Relaxed structures: GaAs0.5Sb0.5/AlAs on In0.02Al0.98As(110)

Each layer is strained to the substrate's lattice, and an alloy is one quasirandom cell.

Bulk GaAs0.5Sb0.5, strained in its (110) plane (8 As, 16 Ga and 8 Sb atoms), relaxed in r2SCAN+rVV10:
32
Lattice="8.0243 0 0 0 11.348 0 0 0 8.5082" pbc="T T T"
Ga 3.905 0.032 0.953
As 1.976 4.17 1.04
As 6.055 4.18 1.025
Ga 0.011 5.595 0.97
Sb 6.04 9.946 1.028
As 1.961 9.971 1.016
Ga 0.085 0.133 1.058
Ga 4.01 5.492 1.059
Ga 6.128 2.863 3.073
Ga 2 8.655 3.06
As 0.04 1.445 3.157
Sb 3.995 1.425 3.171
Ga 1.918 2.947 3.189
Sb 0.035 7.017 3.17
Sb 3.97 7.016 3.155
Ga 6.016 8.545 3.196
Ga 0.011 0.231 5.316
As 1.961 4.167 5.348
Sb 6.042 4.182 5.335
Ga 3.89 5.596 5.318
Sb 1.977 9.944 5.34
Ga 0.104 5.698 5.432
Sb 6.054 9.956 5.359
Ga 4.009 0.137 5.452
Ga 6.138 8.423 7.445
As 0.027 1.443 7.472
As 3.979 1.463 7.489
Ga 6.026 2.774 7.542
Ga 1.991 2.863 7.453
As 0.05 7.007 7.487
Sb 3.984 7.015 7.476
Ga 1.907 8.541 7.55

Bulk AlAs, strained in its (110) plane (AlAs), relaxed in r2SCAN+rVV10:
{"group": "Imm2", "cell": {"a": 4.003, "b": 4.012, "c": 5.674}, "sites": [["Al", "2a", 0, 0, 0.2501], ["As", "2b", 0, 0.5, 0.4999]]}

A superlattice of the two layers (32 Al, 48 As, 32 Ga and 16 Sb atoms), relaxed in r2SCAN:
128
Lattice="8.0243 0 0 0 11.348 0 0 0 33.0282" pbc="T T T"
Ga 3.916 0.045 0.984
As 1.992 4.215 1.037
As 6.036 4.223 0.989
Ga 0.005 5.628 0.966
Ga 4.01 5.596 0.963
Sb 6.032 9.934 1.039
As 1.979 9.958 0.988
Ga 0.083 0.12 1.086
Ga 6.119 2.903 3.047
As 0.043 1.487 3.147
Sb 3.968 7.037 3.128
Ga 2.004 8.682 3.053
Sb 3.992 1.459 3.18
Ga 1.928 2.996 3.191
Sb 0.042 7.037 3.176
Ga 6.017 8.555 3.215
Ga 0.01 0.271 5.307
Sb 6.046 4.207 5.322
Ga 3.89 5.615 5.294
Sb 1.972 9.976 5.33
As 1.96 4.191 5.358
Ga 0.106 5.724 5.439
Sb 6.058 9.987 5.365
Ga 4.008 0.162 5.455
As 0.026 1.469 7.47
As 3.984 1.485 7.494
Ga 6.027 2.803 7.533
Ga 1.995 2.883 7.461
As 0.049 7.039 7.492
Sb 3.985 7.044 7.453
Ga 6.137 8.457 7.457
Ga 1.907 8.571 7.542
Ga 3.906 0.058 9.469
As 1.979 4.203 9.548
As 6.054 4.213 9.525
Ga 0.012 5.624 9.484
As 1.961 9.996 9.521
Ga 0.08 0.154 9.561
Ga 4.01 5.528 9.554
Sb 6.037 9.963 9.563
As 0.04 1.483 11.647
Ga 6.125 2.894 11.573
Ga 2 8.68 11.568
Sb 3.992 1.457 11.685
Ga 1.919 2.985 11.7
Sb 0.04 7.036 11.692
Sb 3.966 7.036 11.665
Ga 6.016 8.557 11.736
Ga 0.005 0.27 13.794
Sb 6.045 4.205 13.839
Ga 3.894 5.618 13.833
Sb 1.969 9.977 13.837
As 1.954 4.194 13.872
Sb 6.06 9.985 13.891
Ga 4.01 0.157 13.96
Ga 0.093 5.737 13.97
As 0.014 1.432 15.966
As 3.994 1.444 16.021
Ga 6.021 2.8 16.044
Ga 1.998 2.859 15.958
As 0.026 7.056 16.031
Sb 4 7.053 15.982
Ga 6.123 8.519 16.036
Ga 1.915 8.561 16.039
Al 0.002 0.008 17.989
As 1.988 4.21 18.019
Al 0.005 5.64 18.031
As 1.991 9.947 18.044
As 6.032 9.939 18.024
Al 4.007 11.331 17.994
As 6.039 4.214 18.051
Al 4.011 5.565 18.124
As 4.015 1.389 20.012
As 8.022 1.385 20.023
Al 1.999 2.79 20.016
Al 6.026 2.797 20.041
As 4.014 7.078 20.048
As 8.022 7.076 20.017
Al 2.003 8.488 20.021
Al 6.021 8.497 20.014
As 2.007 4.232 22.008
As 6.016 4.235 22.028
Al 0 5.648 22.016
Al 4.011 5.653 22.04
As 2.008 9.902 22.027
As 6.016 9.903 22.022
Al 0 11.312 22.022
Al 4.012 11.32 22.017
As 0.001 1.394 24.02
As 4.011 1.397 24.015
Al 2.005 2.813 24.015
Al 6.019 2.811 24.026
As 0.001 7.065 24.018
As 4.011 7.067 24.039
Al 2.005 8.483 24.028
Al 6.019 8.48 24.018
As 2.005 4.224 26.024
As 6.019 4.227 26.029
Al 0.001 5.644 26.019
Al 4.011 5.641 26.03
As 2.005 9.908 26.026
As 6.019 9.91 26.007
Al 0 11.325 26.027
Al 4.012 11.322 26.015
As 4.014 1.388 28.02
As 8.022 1.385 28.041
Al 2.006 2.798 28.024
Al 6.018 2.806 28.031
As 4.013 7.074 28.019
As 8.023 7.072 28.013
Al 2.005 8.486 28.026
Al 6.019 8.49 28.002
As 2.008 4.229 30.014
As 6.015 4.235 30.026
Al 0.007 5.634 30.001
Al 4.004 5.644 30.009
As 2.008 9.902 30.034
As 6.016 9.904 30.003
Al 4.009 11.321 30.027
Al 0.003 11.314 30.052
Al 6.024 8.406 31.941
As 0.013 1.425 32.035
As 3.998 1.432 32
Al 2.002 2.832 32.031
Al 6.023 2.808 32.026
As 0.021 7.047 31.996
As 3.991 7.048 32.013
Al 1.999 8.488 32.038
